Relaxed structures: Ba2AuO2Cl

Biaxial strain was applied to Ba2AuO2Cl in the (11-20) plane. Positive strain is tensile. Indices refer to the conventional cell of the ordered crystal (R-3m). The atoms and the rest of the lattice relaxed, so that the only stress is the imposed one.

Ba2AuO2Cl (R-3m), -1% biaxial strain in the (11-20) plane, relaxed in r2SCAN:
{"group": "C2/m", "cell": {"a": 7.405, "b": 4.362, "c": 9.88, "beta": 104.47}, "sites": [["Au", "2a", 0, 0, 0], ["Ba", "4i", 0.2436, 0, 0.7292], ["Cl", "2d", 0, 0.5, 0.5], ["O", "4i", 0.0718, 0, 0.209]]}

Ba2AuO2Cl (R-3m), -1% biaxial strain in the (11-20) plane, relaxed in PBEsol:
{"group": "C2/m", "cell": {"a": 7.327, "b": 4.317, "c": 9.765, "beta": 104.49}, "sites": [["Au", "2a", 0, 0, 0], ["Ba", "4i", 0.2432, 0, 0.7279], ["Cl", "2d", 0, 0.5, 0.5], ["O", "4i", 0.0723, 0, 0.2102]]}

Ba2AuO2Cl (R-3m), +1% biaxial strain in the (11-20) plane, relaxed in r2SCAN:
{"group": "C2/m", "cell": {"a": 7.554, "b": 4.275, "c": 10.08, "beta": 104.47}, "sites": [["Au", "2a", 0, 0, 0], ["Ba", "4i", 0.2427, 0, 0.7308], ["Cl", "2d", 0, 0.5, 0.5], ["O", "4i", 0.0669, 0, 0.2054]]}

Ba2AuO2Cl (R-3m), +1% biaxial strain in the (11-20) plane, relaxed in PBEsol:
{"group": "C2/m", "cell": {"a": 7.475, "b": 4.23, "c": 9.962, "beta": 104.49}, "sites": [["Au", "2a", 0, 0, 0], ["Ba", "4i", 0.2422, 0, 0.7295], ["Cl", "2d", 0, 0.5, 0.5], ["O", "4i", 0.0673, 0, 0.2066]]}

Ba2AuO2Cl (R-3m), +2% biaxial strain in the (11-20) plane, relaxed in r2SCAN:
{"group": "C2/m", "cell": {"a": 7.629, "b": 4.234, "c": 10.179, "beta": 104.47}, "sites": [["Au", "2a", 0, 0, 0], ["Ba", "4i", 0.2416, 0, 0.7318], ["Cl", "2d", 0, 0.5, 0.5], ["O", "4i", 0.0655, 0, 0.2036]]}

Ba2AuO2Cl (R-3m), +2% biaxial strain in the (11-20) plane, relaxed in PBEsol:
{"group": "C2/m", "cell": {"a": 7.549, "b": 4.189, "c": 10.061, "beta": 104.49}, "sites": [["Au", "2a", 0, 0, 0], ["Ba", "4i", 0.2411, 0, 0.7305], ["Cl", "2d", 0, 0.5, 0.5], ["O", "4i", 0.0658, 0, 0.2048]]}

Ba2AuO2Cl (R-3m), +2% biaxial strain in the (11-20) plane, other dimensions held, relaxed in r2SCAN:
{"group": "C2/m", "cell": {"a": 7.629, "b": 4.318, "c": 10.179, "beta": 104.47}, "sites": [["Au", "2a", 0, 0, 0], ["Ba", "4i", 0.2428, 0, 0.7328], ["Cl", "2d", 0, 0.5, 0.5], ["O", "4i", 0.0672, 0, 0.2039]]}

Ba2AuO2Cl (R-3m), +2% biaxial strain in the (11-20) plane, other dimensions held, relaxed in PBEsol:
{"group": "C2/m", "cell": {"a": 7.549, "b": 4.273, "c": 10.061, "beta": 104.49}, "sites": [["Au", "2a", 0, 0, 0], ["Ba", "4i", 0.2423, 0, 0.7316], ["Cl", "2d", 0, 0.5, 0.5], ["O", "4i", 0.0676, 0, 0.205]]}
